Relaxed crystal structures

Ir2MnSi (Fm-3m), relaxed in PBE:
{"group": "Fm-3m", "cell": {"a": 6.023}, "sites": [["Ir", "8c", 0.25, 0.25, 0.25], ["Mn", "4a", 0, 0, 0], ["Si", "4b", 0.5, 0.5, 0.5]]}

MnPt2Zn (I4/mmm), relaxed in PBE:
{"group": "I4/mmm", "cell": {"a": 4.042, "c": 7.177}, "sites": [["Mn", "2a", 0, 0, 0], ["Pt", "4d", 0, 0.5, 0.25], ["Zn", "2b", 0, 0, 0.5]]}
